Relaxed structures: Cu(111) on HfGeO4(001) (scheelite structure)

The metal film is strained to fit the substrate, and the learned potential PET-MAD placed it. DFT then relaxed the substrate's upper half and the film's two nearest planes, with the rest of the film rigid.

The substrate's slab alone (12 Ge, 12 Hf and 48 O atoms), relaxed in r2SCAN+rVV10:
72
Lattice="4.8457 4.8457 0 -9.6913 4.8457 0 0 0 28.9183" pbc="T T F"
O 1.046 1.183 5.5
O -5.892 3.662 5.5
O -1.046 3.661 5.5
O -3.8 6.029 5.5
O 1.046 6.029 5.5
O -5.892 8.507 5.5
Ge -4.846 2.422 6.219
Ge 0 2.422 6.219
Ge -4.846 7.268 6.219
Hf -7.269 4.845 6.467
Hf -2.423 4.845 6.467
Hf 2.423 4.845 6.467
O -1.24 1.541 7.173
O -3.606 3.304 7.172
O 1.24 3.304 7.172
O -6.086 6.387 7.173
O -1.24 6.387 7.173
O -3.606 8.149 7.172
O -6.171 4.006 8.188
O -1.325 4.006 8.188
O 3.52 4.006 8.188
O -8.366 5.685 8.188
O -3.52 5.685 8.188
O 1.325 5.685 8.188
Ge 0 0 9.004
Hf -2.423 2.423 9.004
Hf 2.423 2.423 9.004
Ge -4.846 4.846 9.004
Ge 0 4.846 9.004
Hf -2.423 7.268 9.004
O -0.836 1.3 9.866
O -4.01 3.546 9.866
O 0.836 3.546 9.866
O -5.681 6.145 9.866
O -0.836 6.145 9.866
O -4.01 8.392 9.866
O -6.433 3.531 10.798
O -1.587 3.531 10.798
O 3.259 3.531 10.798
O -8.105 6.16 10.798
O -3.259 6.16 10.798
O 1.587 6.16 10.798
Hf 0 2.422 11.646
Ge -7.269 4.845 11.643
Ge -2.423 4.845 11.643
Ge 2.422 4.845 11.643
Hf -4.846 7.268 11.646
Hf 0 7.268 11.646
O -1.096 0.838 12.457
O -3.751 4.007 12.457
O 1.095 4.007 12.457
O -5.941 5.683 12.457
O -1.096 5.683 12.457
O -3.751 8.853 12.457
O 1.182 1.541 13.481
O -6.029 3.304 13.481
O -1.183 3.304 13.481
O -3.664 6.387 13.481
O 1.182 6.387 13.481
O -6.029 8.149 13.481
Hf -4.846 4.845 14.184
Hf 0 4.845 14.184
Hf 4.845 4.845 14.184
Ge -2.423 2.422 14.432
Ge 2.422 2.422 14.432
Ge -2.423 7.268 14.432
O -1.377 1.182 15.15
O -3.469 3.663 15.15
O 1.376 3.663 15.15
O -6.223 6.028 15.15
O -1.377 6.028 15.15
O -3.47 8.508 15.15

The strained film alone (52 Cu atoms), relaxed in r2SCAN+rVV10:
52
Lattice="4.8457 4.8457 0 -9.6913 4.8457 0 0 0 28.9183" pbc="T T F"
Cu -0.943 1.643 17.409
Cu 1.666 2.016 17.409
Cu -5.043 3.134 17.409
Cu -2.434 3.506 17.409
Cu 0.175 3.879 17.409
Cu 2.784 4.252 17.409
Cu -9.143 4.625 17.409
Cu -6.534 4.997 17.409
Cu -3.925 5.37 17.409
Cu -1.316 5.743 17.409
Cu 1.293 6.116 17.409
Cu -5.416 7.234 17.409
Cu -2.807 7.607 17.409
Cu -2.353 2.002 19.45
Cu 0.256 2.375 19.45
Cu -6.453 3.493 19.45
Cu -3.844 3.866 19.45
Cu -1.235 4.238 19.45
Cu 1.374 4.611 19.45
Cu 3.984 4.984 19.45
Cu -7.944 5.357 19.45
Cu -5.335 5.729 19.45
Cu -2.726 6.102 19.45
Cu -0.117 6.475 19.45
Cu -6.826 7.593 19.45
Cu -4.217 7.966 19.45
Cu 0.343 0.883 21.505
Cu -3.758 2.374 21.505
Cu -1.148 2.747 21.505
Cu 1.461 3.12 21.505
Cu -5.248 4.238 21.505
Cu -2.639 4.611 21.505
Cu -0.03 4.983 21.505
Cu 2.579 5.356 21.505
Cu -6.739 6.102 21.505
Cu -4.13 6.474 21.505
Cu -1.521 6.847 21.505
Cu -5.621 8.338 21.505
Cu -3.012 8.711 21.505
Cu -1.024 1.38 23.561
Cu 1.585 1.753 23.561
Cu -5.124 2.871 23.561
Cu -2.515 3.244 23.561
Cu 0.094 3.617 23.561
Cu 2.703 3.99 23.561
Cu -6.615 4.735 23.561
Cu -4.006 5.108 23.561
Cu -1.397 5.48 23.561
Cu 1.212 5.853 23.561
Cu -5.497 6.971 23.561
Cu -2.888 7.344 23.561
Cu -4.379 9.208 23.561
